Relaxed structures from a DFT study of CNH adsorbed on Si-terminated NbSi2(10-12)

They can include metastable forms and reference structures, such as a clean host or a free molecule. Learned potentials proposed many of the starting structures, and made any amorphous part.

A slab (CHNNb27Si60), relaxed in rev-vdW-DF2 with the first 45 atoms held:
90
Lattice="14.3393 0 0 -4.658 10.7008 0 0 0 22.5" pbc="T T F"
Si 10.837 1.617 6
Si 6.56 2.243 6.037
Si -0.275 5.184 6
Si 9.787 5.81 6.037
Si 2.952 8.751 6
Si -1.325 9.377 6.037
Si 13.782 0.504 6.487
Si 2.67 4.071 6.487
Si 5.897 7.638 6.487
Nb 8.364 0.541 6.881
Si 4.105 1.081 6.863
Nb 11.592 4.108 6.881
Si 7.332 4.648 6.863
Nb 0.479 7.674 6.881
Si 10.559 8.215 6.863
Nb 0.284 2.986 7.313
Nb 3.511 6.553 7.313
Nb 6.738 10.12 7.313
Nb 1.702 0.082 7.744
Nb 4.929 3.648 7.744
Nb 8.156 7.215 7.744
Si 9.119 3.031 7.763
Si -1.993 6.598 7.763
Si 1.234 10.165 7.763
Si 12.238 1.901 8.138
Si 1.126 5.468 8.138
Si 4.353 9.035 8.138
Si 6.803 2.023 8.588
Si 2.526 2.649 8.626
Si 10.03 5.59 8.588
Si 5.753 6.216 8.626
Si -1.082 9.157 8.588
Si 8.981 9.783 8.626
Si 9.748 0.911 9.076
Si -1.364 4.478 9.076
Si 1.863 8.045 9.076
Nb 4.331 0.947 9.47
Si 0.071 1.487 9.451
Nb 7.558 4.514 9.47
Si 3.298 5.054 9.451
Nb 10.785 8.081 9.47
Si 6.525 8.621 9.451
Nb 10.589 3.393 9.901
Nb -0.523 6.96 9.901
Nb 2.704 10.526 9.901
Nb 12.002 0.491 10.309
Si 5.085 3.432 10.328
Nb 0.892 4.066 10.321
Si 8.31 6.989 10.322
Nb 4.126 7.621 10.316
Si -2.796 10.559 10.314
Si 8.232 2.303 10.702
Si 11.444 5.87 10.709
Si 0.329 9.436 10.705
Si 12.828 3.06 11.171
Si 1.719 6.626 11.197
Si 4.953 10.193 11.173
Si 2.733 2.447 11.306
Si 5.962 5.987 11.263
Si 9.16 9.546 11.252
Si 5.752 1.28 11.634
Si 8.939 4.902 11.713
Si -2.183 8.462 11.727
Nb 0.302 1.359 12.028
Nb 3.527 4.955 12.033
Nb 6.748 8.496 12.059
Si 10.45 1.896 12.202
Si -0.662 5.495 12.225
Si 2.564 9.091 12.185
Nb 3.336 0.207 12.412
Nb 6.611 3.743 12.397
Nb 9.804 7.332 12.412
Nb 0.097 8.043 12.846
Si 12.258 0.223 12.946
Nb 7.96 0.907 12.865
Nb 11.198 4.447 12.857
Si 0.92 3.736 12.967
Si 4.304 7.447 12.962
Si 7.406 6.171 13.239
Si -3.703 9.763 13.201
Si 4.306 2.635 13.299
Si 12.798 2.569 13.578
Si 8.931 3.309 13.606
Si -2.189 6.869 13.616
Si 4.962 9.81 13.584
Si 1.007 10.463 13.619
Si 1.986 6.511 13.734
C 2.246 4.637 13.905
N 3.481 4.047 14.196
H 4.091 4.562 14.843

A slab (CHNNb27Si60), relaxed in rev-vdW-DF2 with the first 45 atoms held:
90
Lattice="14.3393 0 0 -4.658 10.7008 0 0 0 22.5" pbc="T T F"
Si 10.837 1.617 6
Si 6.56 2.243 6.037
Si -0.275 5.184 6
Si 9.787 5.81 6.037
Si 2.952 8.751 6
Si -1.325 9.377 6.037
Si 13.782 0.504 6.487
Si 2.67 4.071 6.487
Si 5.897 7.638 6.487
Nb 8.364 0.541 6.881
Si 4.105 1.081 6.863
Nb 11.592 4.108 6.881
Si 7.332 4.648 6.863
Nb 0.479 7.674 6.881
Si 10.559 8.215 6.863
Nb 0.284 2.986 7.313
Nb 3.511 6.553 7.313
Nb 6.738 10.12 7.313
Nb 1.702 0.082 7.744
Nb 4.929 3.648 7.744
Nb 8.156 7.215 7.744
Si 9.119 3.031 7.763
Si -1.993 6.598 7.763
Si 1.234 10.165 7.763
Si 12.238 1.901 8.138
Si 1.126 5.468 8.138
Si 4.353 9.035 8.138
Si 6.803 2.023 8.588
Si 2.526 2.649 8.626
Si 10.03 5.59 8.588
Si 5.753 6.216 8.626
Si -1.082 9.157 8.588
Si 8.981 9.783 8.626
Si 9.748 0.911 9.076
Si -1.364 4.478 9.076
Si 1.863 8.045 9.076
Nb 4.331 0.947 9.47
Si 0.071 1.487 9.451
Nb 7.558 4.514 9.47
Si 3.298 5.054 9.451
Nb 10.785 8.081 9.47
Si 6.525 8.621 9.451
Nb 10.589 3.393 9.901
Nb -0.523 6.96 9.901
Nb 2.704 10.526 9.901
Nb 12.001 0.49 10.305
Si 5.097 3.434 10.347
Nb 0.889 4.046 10.326
Si 8.313 6.995 10.32
Nb 4.123 7.62 10.319
Si -2.805 10.552 10.313
Si 8.225 2.303 10.714
Si 11.445 5.871 10.707
Si 0.346 9.427 10.703
Si 2.786 2.423 11.123
Si 12.837 3.044 11.163
Si 5.971 6.011 11.243
Si 1.73 6.618 11.186
Si 9.181 9.568 11.246
Si 4.942 10.197 11.177
Si 5.727 1.282 11.664
Si 8.933 4.873 11.714
Si -2.174 8.452 11.707
Nb 6.769 8.529 12.034
Nb 0.326 1.373 12.053
Nb 3.552 4.869 12.122
Si 10.469 1.88 12.207
Si -0.687 5.498 12.179
Si 2.577 9.024 12.223
Nb 3.348 0.168 12.391
Nb 9.811 7.338 12.402
Nb 6.578 3.782 12.505
Si 12.304 0.257 12.941
Nb 7.964 0.894 12.866
Nb 11.198 4.451 12.864
Nb 0.087 8.007 12.854
Si 1.096 3.828 12.991
Si 4.37 7.352 12.957
Si 7.479 6.257 13.18
Si -3.693 9.738 13.208
Si 3.041 2.469 13.516
Si 12.903 2.686 13.572
Si 8.979 3.263 13.618
Si 1.668 6.159 13.607
Si -2.194 6.861 13.607
Si 4.917 9.719 13.577
Si 1.033 10.407 13.599
C 4.538 3.76 13.705
N 5.627 3.515 14.376
H 5.672 2.97 15.244

A slab (CHNNb27Si60), relaxed in rev-vdW-DF2 with the first 45 atoms held:
90
Lattice="14.3393 0 0 -4.658 10.7008 0 0 0 22.5" pbc="T T F"
Si 10.837 1.617 6
Si 6.56 2.243 6.037
Si -0.275 5.184 6
Si 9.787 5.81 6.037
Si 2.952 8.751 6
Si -1.325 9.377 6.037
Si 13.782 0.504 6.487
Si 2.67 4.071 6.487
Si 5.897 7.638 6.487
Nb 8.364 0.541 6.881
Si 4.105 1.081 6.863
Nb 11.592 4.108 6.881
Si 7.332 4.648 6.863
Nb 0.479 7.674 6.881
Si 10.559 8.215 6.863
Nb 0.284 2.986 7.313
Nb 3.511 6.553 7.313
Nb 6.738 10.12 7.313
Nb 1.702 0.082 7.744
Nb 4.929 3.648 7.744
Nb 8.156 7.215 7.744
Si 9.119 3.031 7.763
Si -1.993 6.598 7.763
Si 1.234 10.165 7.763
Si 12.238 1.901 8.138
Si 1.126 5.468 8.138
Si 4.353 9.035 8.138
Si 6.803 2.023 8.588
Si 2.526 2.649 8.626
Si 10.03 5.59 8.588
Si 5.753 6.216 8.626
Si -1.082 9.157 8.588
Si 8.981 9.783 8.626
Si 9.748 0.911 9.076
Si -1.364 4.478 9.076
Si 1.863 8.045 9.076
Nb 4.331 0.947 9.47
Si 0.071 1.487 9.451
Nb 7.558 4.514 9.47
Si 3.298 5.054 9.451
Nb 10.785 8.081 9.47
Si 6.525 8.621 9.451
Nb 10.589 3.393 9.901
Nb -0.523 6.96 9.901
Nb 2.704 10.526 9.901
Nb 12.01 0.491 10.326
Si 5.086 3.424 10.32
Nb 0.902 4.073 10.32
Si 8.314 6.984 10.322
Nb 4.121 7.632 10.304
Si -2.792 10.57 10.333
Si 8.218 2.303 10.713
Si 11.44 5.862 10.711
Si 0.332 9.44 10.714
Si 1.725 6.616 11.143
Si 2.746 2.429 11.247
Si 12.815 3.034 11.244
Si 5.945 5.976 11.24
Si 9.197 9.543 11.216
Si 4.945 10.208 11.173
Si 5.685 1.332 11.723
Si 8.938 4.88 11.733
Si -2.173 8.434 11.681
Nb 0.323 1.386 12.034
Nb 3.533 4.946 12.048
Nb 6.731 8.49 12.008
Si -0.703 5.551 12.132
Si 2.57 9.057 12.207
Si 10.473 1.904 12.282
Nb 3.331 0.193 12.432
Nb 6.578 3.761 12.414
Nb 9.801 7.319 12.404
Nb 7.95 0.887 12.864
Si 1.162 4.067 12.932
Nb 11.218 4.469 12.871
Si 4.389 7.425 12.925
Nb 0.07 8.041 12.868
Si 12.069 0.138 12.978
Si 4.164 2.614 13.247
Si 7.415 6.201 13.201
Si -3.855 9.794 13.369
Si 8.924 3.29 13.632
Si 1.975 6.505 13.565
Si -2.212 6.887 13.637
Si 4.978 9.793 13.597
Si 1.014 10.451 13.611
Si -0.988 3.226 13.739
C 13.732 0.344 13.839
N -0.245 1.61 14.293
H 0.634 1.661 14.828

A slab (CHNNb27Si60), relaxed in rev-vdW-DF2 with the first 45 atoms held:
90
Lattice="14.3393 0 0 -4.658 10.7008 0 0 0 22.5" pbc="T T F"
Si 10.837 1.617 6
Si 6.56 2.243 6.037
Si -0.275 5.184 6
Si 9.787 5.81 6.037
Si 2.952 8.751 6
Si -1.325 9.377 6.037
Si 13.782 0.504 6.487
Si 2.67 4.071 6.487
Si 5.897 7.638 6.487
Nb 8.364 0.541 6.881
Si 4.105 1.081 6.863
Nb 11.592 4.108 6.881
Si 7.332 4.648 6.863
Nb 0.479 7.674 6.881
Si 10.559 8.215 6.863
Nb 0.284 2.986 7.313
Nb 3.511 6.553 7.313
Nb 6.738 10.12 7.313
Nb 1.702 0.082 7.744
Nb 4.929 3.648 7.744
Nb 8.156 7.215 7.744
Si 9.119 3.031 7.763
Si -1.993 6.598 7.763
Si 1.234 10.165 7.763
Si 12.238 1.901 8.138
Si 1.126 5.468 8.138
Si 4.353 9.035 8.138
Si 6.803 2.023 8.588
Si 2.526 2.649 8.626
Si 10.03 5.59 8.588
Si 5.753 6.216 8.626
Si -1.082 9.157 8.588
Si 8.981 9.783 8.626
Si 9.748 0.911 9.076
Si -1.364 4.478 9.076
Si 1.863 8.045 9.076
Nb 4.331 0.947 9.47
Si 0.071 1.487 9.451
Nb 7.558 4.514 9.47
Si 3.298 5.054 9.451
Nb 10.785 8.081 9.47
Si 6.525 8.621 9.451
Nb 10.589 3.393 9.901
Nb -0.523 6.96 9.901
Nb 2.704 10.526 9.901
Nb 12.009 0.486 10.306
Si 5.062 3.415 10.299
Nb 0.886 4.059 10.303
Si 8.337 7.019 10.335
Nb 4.121 7.621 10.344
Si -2.798 10.566 10.321
Si 8.236 2.291 10.697
Si 11.466 5.848 10.701
Si 0.347 9.429 10.709
Si 5.982 5.969 11.133
Si 12.816 3.063 11.169
Si 1.721 6.612 11.165
Si 9.233 9.599 11.172
Si 4.954 10.173 11.171
Si 2.706 2.428 11.258
Si 5.701 1.294 11.702
Si 8.92 4.893 11.709
Si -2.141 8.432 11.675
Nb 0.282 1.389 12.05
Nb 3.528 4.929 12.046
Nb 6.83 8.506 12.114
Si 10.408 1.959 12.226
Si -0.658 5.472 12.231
Si 2.564 9.061 12.214
Nb 3.372 0.2 12.4
Nb 6.553 3.713 12.353
Nb 9.754 7.41 12.487
Si 12.148 0.384 12.922
Nb 7.962 0.894 12.855
Si 1.16 3.858 12.934
Nb 11.165 4.49 12.879
Nb 0.079 8.022 12.874
Si 4.405 7.402 13.029
Si -3.568 9.822 13.116
Si 4.193 2.599 13.202
Si 6.395 5.96 13.541
Si 12.922 2.771 13.585
Si 8.869 3.342 13.622
Si 1.869 6.34 13.577
Si -2.196 6.886 13.616
C 7.889 7.013 13.558
Si 4.992 9.842 13.604
Si 1.036 10.428 13.622
N 8.248 8.279 13.854
H 8.191 8.699 14.786
